Relaxed structures from a DFT study of these cases:
- an O vacancy with added NH near the interface of amorphous Al2O3 on amorphous InGaZn4O7
- an O vacancy near the interface of amorphous Al2O3 on amorphous InGaZn4O7

They can include metastable forms and reference structures, such as a clean host or a free molecule. Learned potentials proposed many of the starting structures, and made any amorphous part.

A periodic cell (Al52Ga11HIn11NO154Zn44, charge -1, net moment 1 μB), relaxed in HSE06:
274
Lattice="11 0 0 0 11 0 0 0 25.5228" pbc="T T T"
Al 3.639 1.357 0
Zn 3.581 4.402 0.035
Zn 0.565 1.337 0.182
O 5.526 3.883 0.16
O 8.576 7.764 0.163
Al 10.706 4.588 0.321
Zn 2.24 6.996 0.367
Zn 10.529 7.908 0.422
Zn 5.098 8.635 0.354
Ga 6.663 0.503 0.491
O 7.028 9.737 0.554
In 7.587 5.824 0.658
O 3.214 8.855 0.759
Zn 8.622 2.295 1.423
O 2.993 5.619 1.409
O 6.006 7.2 1.409
O 3.957 1.858 1.665
O 10.43 1.541 1.809
O 7.758 3.981 2.042
O 6.878 1.354 2.098
O 10.87 4.475 2.099
O 0.865 7.599 2.073
In 7.739 8.449 2.092
In 5.707 3.183 2.263
Zn 4.46 6.514 2.374
O 8.648 6.578 2.53
Zn 1.359 5.698 2.557
Zn 2.357 8.912 2.598
Zn 10.719 10.879 2.798
O 9.516 9.348 2.93
O 1.668 10.692 2.935
Ga 3.035 0.954 3.009
Zn 0.312 2.785 3.135
O 4.824 4.849 3.295
Zn 10.459 7.67 3.506
In 8.898 4.815 3.632
O 3.765 7.902 3.6
O 6.927 9.566 3.612
O 4.377 0.01 3.808
Zn 6.285 0.633 3.845
O 2.159 2.443 3.751
O 5.58 2.521 4.333
O 1.92 5.46 4.434
Zn 5.268 8.907 4.428
In 3.37 3.849 4.649
Ga 8.602 9.981 4.576
O 10.155 3.366 4.65
O 10.225 0.135 4.765
Zn 5.704 5.675 4.827
O 0.855 8.341 4.837
O 9.922 6.271 4.992
Zn 2.558 7.321 5.052
O 7.54 5.006 5.269
Zn 0.888 10.254 5.314
O 7.64 0.39 5.356
O 6.268 7.338 5.544
Zn 4.204 0.433 5.695
In 0.331 4.803 5.707
O 8.854 8.58 5.746
Zn 9.358 1.529 5.918
Ga 8.036 6.829 5.906
O 4.622 4.58 6.068
O 2.358 0.186 6.17
In 6.408 3.181 6.186
O 5.048 9.721 6.168
O 1.743 3.537 6.589
In 10.655 7.867 6.572
O 3.175 7.755 6.819
Zn 6.573 10.789 6.9
O 5.313 1.43 6.981
Zn 1.467 1.626 6.991
O 8.139 2.43 7.156
Zn 5.246 8.123 7.238
O 0.466 6.115 7.398
O 0.642 9.469 7.368
O 10.64 1.451 7.544
Zn 2.701 9.585 7.453
O 8.661 6.866 7.714
Zn 4.653 5.075 7.974
O 6.227 4.016 8.189
Zn 2.27 6.753 8.181
O 6.646 9.613 8.427
Ga 1.926 3.803 8.466
O 5.554 6.74 8.532
Zn 4.214 1.165 8.559
Zn 9.669 2.824 8.559
Zn 10.933 10.801 8.566
O 2.498 2.067 8.782
Zn 6.965 2.363 8.848
O 3.024 5.123 8.902
Zn 7.252 5.565 8.905
O 3.765 10.288 8.925
Zn 10.202 5.677 8.965
In 8.16 8.438 9.115
O 0.353 3.939 9.393
O 8.757 4.416 9.398
O 9.398 10.035 9.587
O 2.263 7.706 9.806
O 5.642 1.362 9.923
O 8.547 1.973 10.092
Zn 5.605 10.188 10.104
O 1.065 10.896 10.144
O 10.428 7.053 10.297
O 7.452 7.015 10.424
Zn 5.372 7.172 10.41
In 2.753 9.548 10.673
Ga 8.497 0.274 10.762
In 2.078 1.622 10.842
Ga 1.089 7.16 11.076
Ga 8.405 3.613 11.174
O 4.669 8.783 11.24
Zn 10.678 9.723 11.191
O 3.609 3.109 11.315
O 7.124 10.291 11.332
Ga 5.34 2.426 11.41
O 6.584 3.832 11.357
Zn 0.329 4.342 11.367
Zn 8.916 6.909 11.735
O 3.22 0.216 11.85
O 9.556 4.91 11.914
Zn 3.435 4.878 12.014
O 4.898 6.114 12.016
O 1.137 8.749 11.996
O 9.78 0.203 12.074
O 0.7 2.571 12.075
O 1.591 5.691 12.129
O 9.335 8.616 12.61
Zn 6.421 5.259 12.799
Ga 10.257 1.706 12.909
O 8.619 2.551 12.865
Zn 4.636 7.82 13.035
Zn 7.689 9.576 13.041
O 5.354 1.577 13.053
Al 3.937 0.508 13.398
O 7.962 6.27 13.627
Zn 10.968 8.71 13.659
Zn 9.734 5.371 13.845
O 2.879 7.479 13.899
Zn 1.596 2.809 14.094
O 3.011 4.482 14.144
Al 1.811 5.949 14.091
O 6.265 8.324 14.124
Zn 4.539 2.982 14.23
O 0.181 6.907 14.332
O 4.165 9.979 14.339
O 3.07 1.631 14.367
N 6.325 4.136 14.413
O 0.339 4.394 14.396
O 0.026 1.514 14.511
Ga 7.909 3.104 14.498
O 1.222 9.794 14.749
O 7.227 10.573 14.669
Al 2.774 8.921 14.903
H 9 4.164 14.991
Al 7.538 7.369 14.983
Al 5.739 9.78 15.258
Al 0.382 0.159 15.533
O 7.938 1.902 15.913
O 8.925 8.007 15.88
Al 8.125 0.187 16.002
O 1.832 5.964 16.016
O 9.765 10.534 15.987
Al 0.015 4.034 16.115
Al 3.101 4.479 16.131
Al 5.969 4.865 16.133
O 4.42 5.762 16.079
Al 0.272 6.822 16.105
O 4.697 3.272 16.194
O 1.68 3.308 16.28
O 6.907 6.42 16.312
O 5.375 0.205 16.565
O 3.125 8.442 16.558
O 10.17 5.599 16.684
O 6.172 8.88 16.733
O 1.002 0.606 17.033
Al 9.745 9.064 16.964
O 7.441 4.211 17.077
O 0.355 8.302 17.069
Al 4.947 1.801 17.165
O 10.037 3.09 17.202
Al 3.55 6.537 17.447
Al 1.726 2.05 17.514
Al 8.099 2.628 17.557
Al 8.606 5.441 17.573
O 7.76 10.9 17.743
Al 6.462 7.495 17.842
Al 1.942 8.716 17.834
O 3.376 1.573 17.97
O 3.164 4.767 17.954
Al 6.086 10.232 17.976
O 6.268 2.344 18.265
O 5.047 6.633 18.499
O 7.811 6.627 18.639
O 2.427 7.244 18.625
O 9.56 9.447 18.696
O 1.204 2.962 18.937
O 2.239 10.08 18.859
O 8.973 1.876 18.963
Al 10.324 3.131 19.052
O 9.198 4.576 19.124
O 6.097 8.852 19.143
Al 8.982 0.127 19.213
O 5.112 0.131 19.326
Al 3.359 0.374 19.268
Al 2.575 4.209 19.493
Al 5.788 3.115 19.751
O 3.995 3.123 20.126
O 6.485 4.707 20.088
O 1.182 5.313 20.06
Al 5.23 5.947 20.109
Al 10.056 8.508 20.08
Al 8.225 5.635 20.174
O 0.781 8.434 20.184
O 10.722 0.259 20.294
Al 2.064 6.982 20.336
Al 1.217 10.17 20.446
O 9.417 6.986 20.491
O 3.606 5.59 20.648
Al 5.101 8.648 20.584
O 7.815 10.88 20.561
Al 6.144 0.349 20.837
O 2.494 0.432 20.817
O 10.583 3.049 20.91
O 3.369 8.336 20.98
O 5.939 2.065 21.166
O 5.893 7.163 21.223
Al 0.607 4.383 21.41
O 9.538 9.196 21.647
Al 10.778 1.459 21.657
O 5.348 10.004 21.661
Al 4.293 2.634 21.86
O 2.216 3.78 22.038
O 8.389 5.568 22.037
O 1.868 6.649 22.134
Al 9.06 7.312 22.198
Al 8.455 10.522 22.225
O 0.985 10.085 22.39
O 9.275 1.165 22.534
Al 3.308 5.341 22.509
Al 2.376 0.336 22.607
Al 3.018 8.071 22.746
O 3.99 1.16 22.795
O 4.741 4.087 22.822
O 1.094 1.642 22.92
O 10.809 4.822 22.948
O 6.884 0.325 23.01
O 7.666 7.935 23.022
Al 6.006 7.219 23.096
O 4.24 6.824 23.174
Al 8.979 4.596 23.339
O 10.468 7.505 23.275
O 7.578 3.392 23.398
Al 10.649 9.317 23.378
Al 5.105 10.571 23.379
O 3.301 9.842 23.473
Al 7.927 1.675 23.551
Al 0.85 6.365 23.647
Al 1.661 3.281 23.759
O 9.002 9.961 23.89
Al 6.063 4.22 24.007
O 2.293 5.102 24.079
O 5.781 8.869 24.081
O 6.559 5.879 24.224
O 1.964 7.876 24.207
Al 7.73 8.905 24.544
O 3.033 2.756 24.747
Al 2.142 9.576 24.981
O 5.07 0.412 25.073
O 0.409 3.167 25.084
O 9.095 4.75 25.115
O 0.323 9.536 25.089
O 8.033 1.487 25.271
O 2.19 0.338 25.415
O 0.36 6.155 25.407

A periodic cell (Al52Ga11HIn11NO154Zn44, charge +3, net moment 1 μB), relaxed in HSE06:
274
Lattice="11 0 0 0 11 0 0 0 25.5228" pbc="T T T"
O 2.218 0.324 0.019
Al 3.652 1.359 0.02
Zn 3.597 4.378 0.036
Zn 0.574 1.325 0.143
O 5.535 3.876 0.149
O 8.602 7.799 0.21
Al 10.717 4.593 0.334
Zn 2.34 6.932 0.274
Zn 10.571 7.922 0.397
Zn 5.128 8.678 0.38
Ga 6.682 0.528 0.483
O 7.037 9.76 0.6
In 7.616 5.884 0.66
O 3.232 8.822 0.759
Zn 8.65 2.338 1.375
O 3.023 5.609 1.425
O 6.059 7.254 1.457
O 3.98 1.886 1.68
O 10.447 1.562 1.805
O 7.789 4.018 2.037
O 6.907 1.388 2.096
O 10.86 4.489 2.131
O 0.858 7.622 2.089
In 5.748 3.209 2.204
In 7.761 8.506 2.15
Zn 4.49 6.541 2.344
Zn 1.362 5.738 2.518
O 8.689 6.642 2.623
Zn 2.368 8.885 2.561
Zn 10.684 10.898 2.743
Ga 3.056 0.957 2.986
O 9.528 9.376 3.017
O 1.669 10.678 3.02
Zn 0.347 2.798 3.113
O 4.914 4.886 3.271
Zn 10.459 7.663 3.487
In 8.931 4.821 3.626
O 3.806 7.913 3.597
O 6.989 9.665 3.731
Zn 6.292 0.635 3.797
O 2.17 2.424 3.777
O 4.384 10.982 3.797
O 5.472 2.504 4.297
O 1.947 5.446 4.41
Zn 5.258 8.969 4.415
In 3.451 3.87 4.502
O 10.206 3.358 4.704
Ga 8.685 10.021 4.685
O 10.287 0.164 4.793
Zn 5.772 5.732 4.798
O 0.931 8.373 4.833
Zn 2.617 7.292 5.027
Zn 1.087 10.328 5.021
O 9.937 6.298 5.059
O 7.563 4.95 5.271
O 7.673 0.487 5.46
O 6.382 7.363 5.544
Zn 4.204 0.483 5.661
In 0.395 4.828 5.712
Zn 9.564 1.661 5.834
Ga 8.143 6.816 5.902
O 8.921 8.639 5.904
O 4.604 4.629 6.025
In 6.312 3.197 6.094
O 2.363 0.201 6.194
O 4.988 9.726 6.191
In 10.796 7.952 6.551
O 1.743 3.555 6.7
O 3.265 7.663 6.804
Zn 6.527 10.777 6.904
O 5.287 1.45 6.988
Zn 1.487 1.644 6.997
O 8.046 2.276 7.004
Zn 5.326 8.079 7.184
O 0.533 6.136 7.414
Zn 2.825 9.553 7.381
O 10.651 1.484 7.604
O 0.822 9.341 7.605
O 8.642 6.757 7.747
Zn 4.675 5.111 7.895
O 6.277 4.005 8.114
Zn 2.301 6.78 8.181
O 6.673 9.566 8.399
Ga 1.948 3.814 8.524
O 5.565 6.714 8.534
Zn 4.183 1.179 8.556
Zn 0.022 10.772 8.553
Zn 6.979 2.374 8.809
Zn 9.869 2.778 8.786
Zn 7.286 5.561 8.835
Zn 10.163 5.672 8.863
O 3.803 10.297 8.929
O 2.523 2.113 8.952
In 8.225 8.414 9.05
O 3.122 5.083 9.079
O 8.762 4.333 9.4
O 0.386 3.99 9.46
O 9.443 10.026 9.564
O 2.388 7.669 9.835
O 5.66 1.403 9.891
Zn 5.599 10.18 10.028
O 8.524 1.955 10.105
O 10.387 7.048 10.208
O 1.076 10.956 10.22
O 7.473 7 10.404
Zn 5.457 7.278 10.374
Ga 8.461 0.216 10.675
In 2.77 9.586 10.65
Ga 1.037 7.218 10.935
In 2.064 1.658 10.99
Zn 3.47 5.111 11.076
Ga 8.377 3.587 11.214
O 4.677 8.814 11.243
Zn 10.712 9.829 11.205
O 7.108 10.226 11.26
Ga 5.387 2.361 11.414
Zn 0.299 4.364 11.403
O 6.57 3.819 11.493
O 3.708 3.193 11.585
Zn 8.962 6.915 11.653
O 3.337 0.266 11.828
O 9.512 4.902 11.945
O 1.649 5.731 11.937
O 4.864 6.136 11.962
O 1.108 8.741 11.953
O 9.637 0.161 12.095
O 0.58 2.588 12.144
Zn 6.434 5.367 12.69
O 9.29 8.518 12.681
Ga 10.108 1.67 12.935
O 5.626 1.359 12.989
O 8.455 2.532 12.999
Zn 4.696 7.898 12.991
Zn 7.704 9.613 12.995
Al 4.047 0.519 13.399
Zn 4.072 3.43 13.65
Zn 10.956 8.631 13.62
Al 1.894 6.113 13.736
O 7.803 6.116 13.77
Zn 9.553 5.346 13.871
O 2.936 7.529 13.864
O 6.355 8.437 14.098
O 3.169 1.766 14.178
Ga 7.012 2.076 14.188
O 2.557 4.543 14.219
O 0.198 6.694 14.177
Zn 1.458 2.602 14.282
O 0.02 1.275 14.42
O 4.184 10.004 14.383
O 7.206 10.837 14.602
N 5.767 3.565 14.712
O 10.473 3.888 14.715
O 1.2 9.663 14.745
H 9.844 3.183 14.928
Al 2.804 8.917 14.948
Al 7.531 7.39 15.015
Al 5.798 9.842 15.266
Al 0.341 0.006 15.544
O 9.099 7.904 15.764
O 7.984 1.93 15.861
O 5.003 3.187 15.999
O 4.249 5.67 16.014
Al 10.977 6.883 15.996
O 9.71 10.453 15.998
Al 8.139 0.213 16.078
Al 2.785 4.588 16.103
Al 5.924 4.899 16.143
O 1.611 3.201 16.232
O 1.327 5.693 16.195
O 6.696 6.505 16.255
Al 0.084 4.27 16.417
O 5.41 0.185 16.559
O 3.119 8.329 16.561
O 9.928 5.671 16.668
O 6.451 8.955 16.686
O 1.008 0.549 16.982
O 7.421 4.27 17.014
O 0.342 8.285 17.038
Al 9.719 9.013 17.009
Al 5.009 1.781 17.164
O 10.027 3.198 17.304
Al 1.707 1.989 17.517
Al 8.102 2.679 17.523
Al 3.61 6.463 17.53
Al 8.572 5.39 17.708
Al 6.443 7.506 17.835
O 7.766 10.959 17.791
O 3.404 1.577 17.897
O 3.12 4.694 17.907
Al 1.926 8.641 17.864
Al 6.125 10.257 18.012
O 6.28 2.405 18.246
O 5.106 6.498 18.466
O 7.788 6.659 18.636
O 2.471 7.188 18.646
O 9.508 9.425 18.706
O 2.29 10.061 18.812
O 1.196 2.932 18.916
O 8.947 1.888 18.96
Al 10.291 3.117 19.128
O 5.911 8.822 19.058
Al 3.395 0.376 19.239
O 9.148 4.574 19.224
Al 8.995 0.145 19.254
O 5.16 0.193 19.318
Al 2.567 4.169 19.494
Al 5.809 3.126 19.767
O 4.005 3.122 20.113
O 6.497 4.718 20.131
O 1.181 5.279 20.054
Al 5.24 5.944 20.147
O 0.781 8.427 20.094
Al 10.05 8.509 20.095
O 10.722 0.255 20.262
Al 8.189 5.661 20.256
Al 2.061 6.952 20.349
Al 1.238 10.16 20.407
O 9.385 7.003 20.518
O 3.603 5.594 20.645
Al 5.046 8.663 20.598
O 7.806 10.843 20.567
O 2.498 0.441 20.771
Al 6.158 0.375 20.893
O 10.611 3.029 20.94
O 3.325 8.347 20.984
O 5.957 2.096 21.182
O 5.891 7.198 21.215
Al 0.62 4.38 21.435
Al 10.795 1.427 21.671
O 9.566 9.205 21.667
O 5.32 10.016 21.654
Al 4.297 2.653 21.866
O 2.23 3.775 22.055
O 8.379 5.6 22.095
O 1.849 6.638 22.138
Al 9.059 7.332 22.234
Al 8.451 10.508 22.239
O 1 10.077 22.339
O 9.275 1.153 22.518
Al 3.316 5.351 22.524
Al 2.395 0.33 22.565
Al 2.993 8.091 22.748
O 3.998 1.162 22.773
O 4.751 4.112 22.823
O 1.108 1.615 22.941
O 6.874 0.34 22.982
O 10.815 4.828 22.963
O 7.662 7.97 23.04
Al 6.001 7.255 23.117
O 4.233 6.856 23.167
O 10.465 7.519 23.311
O 7.593 3.41 23.405
Al 8.994 4.603 23.363
Al 10.661 9.338 23.372
Al 5.099 10.584 23.386
Al 7.93 1.688 23.529
O 3.289 9.866 23.488
Al 0.837 6.366 23.653
Al 1.671 3.272 23.77
O 9.007 9.977 23.906
Al 6.08 4.246 24.004
O 2.313 5.113 24.097
O 5.786 8.903 24.103
O 1.947 7.894 24.203
O 6.542 5.915 24.256
Al 7.745 8.925 24.575
O 3.038 2.74 24.748
Al 2.156 9.589 25.003
O 5.083 0.427 25.08
O 0.416 3.171 25.096
O 9.105 4.77 25.139
O 0.337 9.583 25.08
O 8.046 1.498 25.253
O 0.391 6.154 25.43

A periodic cell (Al52Ga11In11O155Zn44), relaxed in r2SCAN:
273
Lattice="11 0 0 0 11 0 0 0 25.5228" pbc="T T T"
Al 3.638 1.377 0.035
Zn 3.591 4.427 0.061
Zn 0.562 1.352 0.18
O 5.543 3.93 0.173
O 8.566 7.764 0.165
Al 10.69 4.605 0.363
Zn 2.248 6.986 0.374
Zn 5.087 8.648 0.369
Ga 6.654 0.512 0.519
Zn 10.514 7.924 0.466
O 7.013 9.743 0.575
In 7.553 5.819 0.671
O 3.208 8.86 0.787
Zn 8.615 2.314 1.425
O 2.983 5.622 1.443
O 5.984 7.212 1.417
O 3.964 1.885 1.694
O 10.421 1.563 1.8
O 6.878 1.362 2.128
O 7.754 3.976 2.061
O 10.847 4.487 2.148
O 0.855 7.618 2.109
In 7.724 8.447 2.114
In 5.704 3.201 2.286
Zn 4.454 6.527 2.396
O 8.627 6.579 2.54
Zn 1.347 5.715 2.588
Zn 2.366 8.899 2.615
Zn 10.67 10.888 2.73
O 9.523 9.346 2.92
Ga 3.034 0.963 3.02
O 1.645 10.681 2.999
Zn 0.306 2.776 3.157
O 4.846 4.878 3.324
In 8.91 4.819 3.644
Zn 10.468 7.686 3.561
O 3.769 7.911 3.628
O 6.922 9.585 3.64
O 2.139 2.43 3.77
O 4.363 10.99 3.813
Zn 6.273 0.632 3.858
O 5.505 2.514 4.365
O 1.939 5.468 4.447
Zn 5.259 8.928 4.45
Ga 8.621 10.016 4.576
O 10.251 0.16 4.738
O 10.151 3.337 4.687
In 3.393 3.832 4.675
Zn 5.714 5.74 4.839
O 0.878 8.375 4.891
O 9.933 6.282 4.997
Zn 1.017 10.322 5.045
Zn 2.571 7.309 5.085
O 7.542 5.017 5.29
O 7.652 0.434 5.352
O 6.306 7.368 5.61
Zn 4.22 0.482 5.698
In 0.344 4.808 5.716
O 8.887 8.614 5.733
Zn 9.392 1.577 5.881
Ga 8.088 6.844 5.935
O 4.652 4.62 6.086
O 2.359 0.156 6.153
In 6.426 3.231 6.195
O 5.027 9.747 6.186
O 1.781 3.509 6.56
In 10.678 7.941 6.645
O 3.236 7.724 6.835
Zn 6.595 10.798 6.879
O 5.346 1.451 6.99
Zn 1.47 1.596 6.978
O 8.174 2.466 7.153
Zn 5.284 8.137 7.268
O 0.513 6.11 7.405
Zn 2.761 9.578 7.415
O 10.648 1.427 7.537
O 8.79 6.936 7.719
O 0.786 9.305 7.668
Zn 4.653 5.095 7.967
Zn 2.255 6.78 8.185
O 6.214 4.015 8.265
Ga 1.954 3.798 8.43
O 6.63 9.607 8.394
Zn 9.702 2.83 8.548
Zn 4.248 1.172 8.56
O 5.514 6.759 8.616
Zn 10.964 10.788 8.551
O 2.534 2.06 8.762
Zn 7.004 2.326 8.801
O 3.024 5.13 8.916
Zn 10.157 5.704 8.886
O 3.794 10.298 8.926
Zn 7.132 5.518 9.164
In 8.113 8.432 9.155
O 0.384 3.871 9.386
O 8.777 4.423 9.402
O 9.43 10.019 9.588
O 5.7 1.339 9.913
O 2.627 7.6 9.911
O 8.574 1.977 10.087
Zn 5.644 10.169 10.092
O 1.053 10.955 10.174
O 10.62 6.991 10.256
Zn 4.718 7.147 10.314
O 7.553 6.958 10.467
Ga 8.533 0.273 10.744
In 2.755 9.637 10.667
In 2.066 1.696 10.828
Ga 1.255 7.14 11.043
Ga 8.455 3.62 11.166
Zn 10.704 9.733 11.192
O 3.666 3.098 11.318
Zn 0.389 4.412 11.284
O 4.676 8.861 11.273
O 7.203 10.201 11.289
Ga 5.409 2.44 11.372
O 6.623 3.889 11.379
Zn 9.071 6.935 11.636
O 3.15 0.276 11.902
O 9.631 4.927 11.901
O 1.192 8.739 11.951
O 9.804 0.225 12.088
Zn 3.477 4.795 12.116
O 4.871 6.115 12.055
O 0.764 2.691 12.175
O 1.669 5.714 12.169
O 9.443 8.595 12.617
Zn 6.532 5.383 12.724
O 8.607 2.553 12.843
Ga 10.281 1.754 12.899
O 5.488 1.484 12.959
Zn 4.792 7.901 13
Zn 7.782 9.585 13.031
Al 4.025 0.511 13.363
O 8 6.318 13.62
Zn 0.068 8.653 13.637
Zn 9.776 5.566 13.75
O 3.008 7.596 13.867
Zn 1.749 2.674 14.078
O 2.796 4.478 14.146
Al 2.029 6.142 14.073
O 6.355 8.371 14.122
Zn 4.947 2.785 14.311
O 0.26 6.736 14.318
O 4.255 10.011 14.333
O 0.168 1.457 14.438
O 3.292 1.651 14.439
O 6.501 4.127 14.423
Ga 8.133 3.181 14.532
O 7.301 10.623 14.641
O 1.267 9.741 14.742
O 9.835 3.942 14.755
Al 2.878 8.992 14.926
Al 7.597 7.385 14.99
Al 5.825 9.827 15.25
Al 0.407 0.109 15.503
O 7.957 1.953 15.901
O 9.069 7.903 15.866
Al 8.172 0.237 15.994
O 4.425 5.727 15.975
O 1.922 6.065 15.988
O 9.784 10.511 15.966
Al 3.079 4.455 16.059
Al 6.008 4.865 16.081
Al 0.295 6.789 16.146
O 4.722 3.293 16.182
O 1.494 3.355 16.165
Al 10.763 3.899 16.233
O 6.878 6.449 16.276
O 5.396 0.234 16.56
O 3.207 8.481 16.571
O 6.337 8.938 16.715
O 10.264 5.55 16.829
O 1.023 0.607 16.987
O 7.531 4.223 16.997
Al 9.787 9.047 16.965
O 0.408 8.309 17.058
Al 4.923 1.826 17.17
O 9.95 2.927 17.365
Al 3.536 6.513 17.373
Al 1.673 2.087 17.475
Al 8.046 2.593 17.629
Al 8.638 5.448 17.643
O 7.777 0.016 17.749
Al 6.446 7.508 17.816
Al 1.993 8.725 17.843
O 3.336 1.621 17.936
O 3.115 4.73 17.876
Al 6.108 10.279 17.982
O 6.243 2.414 18.253
O 5.047 6.578 18.423
O 7.794 6.647 18.636
O 2.451 7.229 18.606
O 9.531 9.456 18.683
O 1.163 2.978 18.912
O 2.261 10.106 18.855
O 5.991 8.864 19.098
O 8.835 1.918 19.161
Al 10.259 3.101 19.169
O 9.179 4.589 19.185
O 5.117 0.205 19.317
Al 8.966 0.152 19.263
Al 3.351 0.434 19.265
Al 2.549 4.214 19.449
Al 5.774 3.142 19.772
O 3.969 3.137 20.11
O 6.473 4.735 20.097
O 1.174 5.313 20.059
Al 5.213 5.976 20.078
O 0.774 8.445 20.15
Al 10.045 8.524 20.079
Al 8.194 5.66 20.215
O 10.712 0.279 20.281
Al 2.058 6.986 20.328
Al 1.219 10.182 20.437
O 9.393 7.008 20.499
O 3.592 5.614 20.628
Al 5.053 8.682 20.585
O 7.772 10.82 20.572
O 2.474 0.474 20.816
Al 6.126 0.381 20.87
O 10.608 3.048 20.973
O 3.324 8.365 20.983
O 5.917 2.099 21.185
O 5.872 7.197 21.195
Al 0.626 4.402 21.44
Al 10.775 1.442 21.7
O 9.552 9.216 21.655
O 5.294 10.034 21.661
Al 4.245 2.668 21.868
O 2.233 3.778 22.066
O 8.38 5.594 22.067
O 1.847 6.657 22.14
Al 9.055 7.337 22.213
Al 8.422 10.501 22.243
O 0.972 10.103 22.38
O 9.251 1.153 22.532
Al 3.31 5.367 22.519
Al 2.371 0.35 22.611
O 3.974 1.184 22.805
O 4.735 4.121 22.818
Al 2.986 8.098 22.756
O 6.856 0.338 23.006
O 1.087 1.642 22.973
O 10.812 4.842 22.969
O 7.645 7.99 22.997
Al 5.991 7.252 23.088
O 4.226 6.86 23.162
O 10.457 7.525 23.298
O 7.573 3.406 23.399
Al 8.98 4.606 23.359
Al 10.639 9.339 23.398
Al 5.086 10.592 23.397
O 3.275 9.868 23.497
Al 7.911 1.684 23.557
Al 0.835 6.384 23.672
Al 1.666 3.3 23.797
O 8.988 9.974 23.911
Al 6.06 4.249 24.001
O 2.297 5.127 24.1
O 5.761 8.892 24.092
O 6.55 5.914 24.208
O 1.949 7.892 24.229
Al 7.718 8.914 24.564
O 3.049 2.779 24.769
Al 2.133 9.594 25.02
O 5.061 0.429 25.091
O 0.415 3.193 25.12
O 9.085 4.751 25.137
O 0.312 9.564 25.113
O 8.019 1.495 25.28
O 0.351 6.171 25.439
O 2.192 0.351 25.493
